Relaxed surfaces of Ca3Ga2N4 (C2/c)

Miller indices refer to the conventional cell with roughly a = 10.7 Å, b = 8.3 Å, c = 5.6 Å, beta = 91.2°. A slab's termination, or an adsorbate's site, needn't be the most stable one. Unless it was free, the lattice is the bulk crystal's, which may come from another functional.

A (100) slab (24 Ca, 16 Ga and 32 N atoms), relaxed in r2SCAN:
72
Lattice="8.3211 0 0 0 11.1071 0 0 0 25.6457" pbc="T T F"
Ca 0.951 9.795 7.604
Ca 7.388 6.691 7.656
Ca 2.913 5.248 8.726
Ca 5.43 2.634 8.787
N 2.789 2.841 8.842
N 5.666 5.728 8.758
N 2.609 8.707 8.764
Ca 5.109 8.689 8.818
N 7.617 8.741 8.777
N 5.487 0.113 8.864
Ca 3.11 0.361 8.971
N 0.735 0.38 9.057
N 0.646 5.926 9.116
Ga 0.943 2.319 9.331
N 7.566 3.097 9.346
Ga 7.294 10.722 9.415
Ga 0.993 7.774 9.558
Ga 7.329 4.923 9.7
Ga 5.1 6.048 10.61
Ga 3.16 3.155 10.734
Ga 3.069 8.845 10.72
Ga 5.199 0.425 10.795
N 3.468 5.078 11.114
N 4.766 7.914 11.079
N 4.876 2.298 11.224
N 3.461 10.679 11.235
Ca 7.182 8.039 11.531
N 1.347 8.179 11.481
Ca 1.058 10.904 11.517
N 6.942 10.863 11.468
Ca 7.302 2.407 11.614
N 1.468 2.551 11.625
Ca 1.114 5.158 11.605
N 6.84 5.429 11.581
Ca 3.307 1.305 12.84
Ca 5.041 4.08 12.801
Ca 3.28 6.808 12.844
Ca 5.014 9.582 12.806
Ca 7.207 5.729 14.04
N 6.853 8.336 14.021
Ca 1.019 8.48 14.032
Ca 1.139 2.848 14.115
N 1.481 5.458 14.065
Ca 7.263 11.091 14.128
N 1.379 0.024 14.178
N 6.974 2.708 14.165
N 4.86 0.208 14.411
N 3.445 8.589 14.422
N 4.853 5.809 14.532
N 3.555 2.973 14.567
Ga 5.252 2.042 14.926
Ga 5.161 7.732 14.911
Ga 3.122 10.462 14.851
Ga 3.221 4.84 15.036
Ga 0.992 5.964 15.945
Ga 7.328 3.113 16.088
Ga 1.028 0.165 16.231
N 0.755 7.79 16.3
Ga 7.378 8.568 16.314
N 7.675 4.961 16.53
N 7.586 10.508 16.589
Ca 5.211 10.526 16.675
Ca 3.213 2.198 16.828
N 5.532 8.046 16.803
N 2.834 10.775 16.782
N 0.704 2.146 16.869
N 5.712 2.18 16.882
N 2.655 5.159 16.888
Ca 5.408 5.639 16.92
Ca 2.891 8.253 16.859
Ca 7.37 1.092 18.042
Ca 0.933 4.196 17.989

A (100) slab (12 Ca, 8 Ga and 16 N atoms), relaxed in r2SCAN:
36
Lattice="5.5536 0 0 0 8.3211 0 0 0 24.6469" pbc="T T F"
Ga 4.994 1.007 7.781
Ga 2.217 7.314 7.781
N 3.153 0.638 8.057
N 0.377 7.683 8.057
Ca 2.952 3.112 8.277
Ca 0.175 5.209 8.277
N 5.501 2.743 8.406
N 2.725 5.578 8.406
Ca 1.466 0.929 9.775
Ca 4.243 7.392 9.775
Ca 5.218 3.03 10.85
Ca 2.441 5.291 10.85
N 2.725 2.693 10.902
N 5.501 5.628 10.902
N 5.241 0.673 11.383
N 2.464 7.648 11.383
Ga 3.389 0.98 11.876
Ga 0.613 7.342 11.876
Ga 2.274 3.181 12.771
Ga 5.051 5.14 12.771
N 0.423 3.488 13.264
N 3.199 4.833 13.264
N 2.939 1.468 13.745
N 0.162 6.853 13.745
Ca 0.446 1.13 13.797
Ca 3.223 7.191 13.797
Ca 4.198 3.231 14.872
Ca 1.421 5.09 14.872
N 0.162 1.417 16.241
N 2.939 6.904 16.241
Ca 2.712 1.049 16.37
Ca 5.488 7.272 16.37
N 2.51 3.522 16.59
N 5.287 4.799 16.59
Ga 0.67 3.153 16.866
Ga 3.447 5.168 16.866

A (101) slab (30 Ca, 20 Ga and 40 N atoms), relaxed in r2SCAN:
90
Lattice="8.3211 0 0 0 12.093 0 0 0 26.1615" pbc="T T F"
Ca 1.069 4.576 7.69
Ca 3.092 10.623 7.69
Ca 4.966 2.551 7.91
N 6.814 4.335 7.938
Ga 5.208 5.35 7.916
Ca 7.516 8.598 7.91
N 5.668 10.381 7.938
Ga 7.274 11.396 7.916
N 3.451 4.676 7.975
N 0.71 10.722 7.975
N 3.499 0.728 8.326
N 0.662 6.775 8.326
Ca 1.166 0.986 8.783
Ca 2.994 7.032 8.783
N 6.881 0.913 8.863
N 5.601 6.96 8.863
Ga 7.378 5.95 9.004
Ga 5.103 11.997 9.004
Ga 3.173 4.184 9.893
Ga 0.987 10.23 9.893
N 1.453 3.139 10.014
N 2.708 9.186 10.014
Ca 7.145 3.07 10.05
Ca 5.336 9.116 10.05
N 4.822 3.334 10.468
N 7.659 9.38 10.468
Ca 3.347 1.416 10.644
Ca 0.813 7.463 10.644
N 7.659 5.474 10.84
N 4.822 11.52 10.84
N 2.72 5.72 11.125
N 1.44 11.767 11.125
Ca 5.302 5.77 11.192
Ca 7.18 11.816 11.192
Ga 1 4.596 11.313
Ga 3.161 10.643 11.313
Ga 5.164 2.895 12.37
Ga 7.317 8.941 12.37
Ca 1.116 1.741 12.634
N 6.858 1.785 12.598
Ca 3.045 7.787 12.634
N 5.624 7.831 12.598
N 3.456 2.087 12.966
N 0.705 8.133 12.966
Ca 4.934 0.081 13.081
Ca 7.548 6.127 13.081
N 0.705 4.121 13.196
N 3.456 10.167 13.196
Ca 3.045 4.467 13.527
Ca 1.116 10.513 13.527
N 5.624 4.423 13.563
N 6.858 10.47 13.563
Ga 7.317 3.313 13.791
Ga 5.164 9.36 13.791
Ga 3.161 1.612 14.849
Ga 1 7.658 14.849
Ca 7.18 0.438 14.97
N 1.44 0.488 15.037
N 2.72 6.534 15.037
Ca 5.302 6.485 14.97
N 4.822 0.734 15.322
N 7.659 6.781 15.322
Ca 0.813 4.792 15.517
Ca 3.347 10.838 15.517
N 7.659 2.874 15.693
N 4.822 8.921 15.693
N 2.708 3.069 16.147
Ca 5.336 3.138 16.111
N 1.453 9.115 16.147
Ca 7.145 9.185 16.111
Ga 0.987 2.024 16.268
Ga 3.173 8.071 16.268
Ga 5.103 0.258 17.158
Ga 7.378 6.304 17.158
N 5.601 5.295 17.299
N 6.881 11.341 17.299
Ca 2.994 5.222 17.378
Ca 1.166 11.269 17.378
N 0.662 5.48 17.836
N 3.499 11.526 17.836
Ga 7.274 0.858 18.245
N 0.71 1.532 18.186
N 5.668 1.873 18.223
Ga 5.208 6.905 18.245
N 3.451 7.579 18.186
N 6.814 7.919 18.223
Ca 7.516 3.657 18.252
Ca 4.966 9.703 18.252
Ca 3.092 1.631 18.472
Ca 1.069 7.678 18.472

A (010) slab (18 Ca, 12 Ga and 24 N atoms), relaxed in r2SCAN:
54
Lattice="5.5536 0 0 0.22 10.6257 0 0 0 26.2534" pbc="T T F"
Ca 2.739 1.112 7.683
Ca 0.258 9.514 7.683
N 5.411 1.171 7.762
N 3.139 9.455 7.762
Ca 1.498 5.313 7.969
Ga 4.985 2.911 8.15
Ga 3.566 7.715 8.15
N 3.222 3.62 8.203
N 5.329 7.006 8.203
N 0.487 3.737 9.534
N 2.51 6.889 9.534
Ca 4.275 5.313 9.681
Ga 2.31 3.149 9.883
Ga 0.687 7.477 9.883
Ca 5.494 1.088 10.174
Ca 3.056 9.538 10.174
N 2.606 1.28 10.451
N 0.391 9.346 10.451
N 2.968 4.082 11.619
N 5.583 6.544 11.619
Ca 0.308 4.099 11.952
Ca 2.689 6.527 11.952
Ga 3.325 2.203 12.108
Ga 5.225 8.422 12.108
Ca 1.388 0 12.414
N 5.197 1.708 12.459
N 3.354 8.917 12.459
Ca 4.165 0 13.839
N 2.42 1.708 13.794
N 0.577 8.917 13.794
Ga 0.549 2.203 14.145
Ga 2.448 8.422 14.145
Ca 3.085 4.099 14.302
Ca 5.465 6.527 14.302
N 0.191 4.082 14.635
N 2.806 6.544 14.635
N 5.382 1.28 15.803
N 3.168 9.346 15.803
Ca 2.718 1.088 16.08
Ca 0.279 9.538 16.08
Ga 5.087 3.149 16.37
Ga 3.464 7.477 16.37
Ca 1.498 5.313 16.572
N 3.264 3.737 16.719
N 5.287 6.889 16.719
Ga 2.208 2.911 18.104
N 0.445 3.62 18.05
N 2.552 7.006 18.05
Ga 0.789 7.715 18.104
Ca 4.275 5.313 18.285
N 2.634 1.171 18.492
N 0.362 9.455 18.492
Ca 5.516 1.112 18.57
Ca 3.034 9.514 18.57

A (110) slab (12 Ca, 8 Ga and 16 N atoms), relaxed in r2SCAN:
36
Lattice="5.5536 0 0 0.11 6.7481 0 0 0 27.8735" pbc="T T F"
Ca 2.529 0.969 7.551
N 0.205 0.805 7.877
Ga 5.065 6.048 8.569
Ca 5.167 2.781 9.019
N 3.224 5.967 8.999
N 2.697 2.584 9.328
Ga 2.29 4.435 9.71
N 0.416 4.978 9.914
Ca 1.397 0.551 10.138
N 5.183 1.782 11.196
Ga 3.316 2.405 11.237
Ca 4.208 6.202 11.358
N 2.923 4.172 11.975
Ca 0.444 3.943 12.185
N 2.427 0.959 12.263
Ga 0.551 1.137 12.801
N 5.598 6.066 13.506
Ca 2.602 5.847 13.812
Ca 3.172 2.519 14.061
N 0.176 2.299 14.368
Ga 5.112 0.481 15.072
N 3.237 0.659 15.61
Ca 5.329 4.423 15.689
N 2.85 4.193 15.898
Ca 1.565 2.164 16.515
Ga 2.457 5.961 16.636
N 0.591 6.583 16.678
Ca 4.267 1.067 17.736
N 5.358 3.388 17.959
Ga 3.484 3.931 18.163
N 3.077 5.782 18.546
N 2.549 2.399 18.874
Ca 0.606 5.584 18.855
Ga 0.709 2.317 19.304
N 5.459 0.813 19.996
Ca 3.135 0.649 20.322
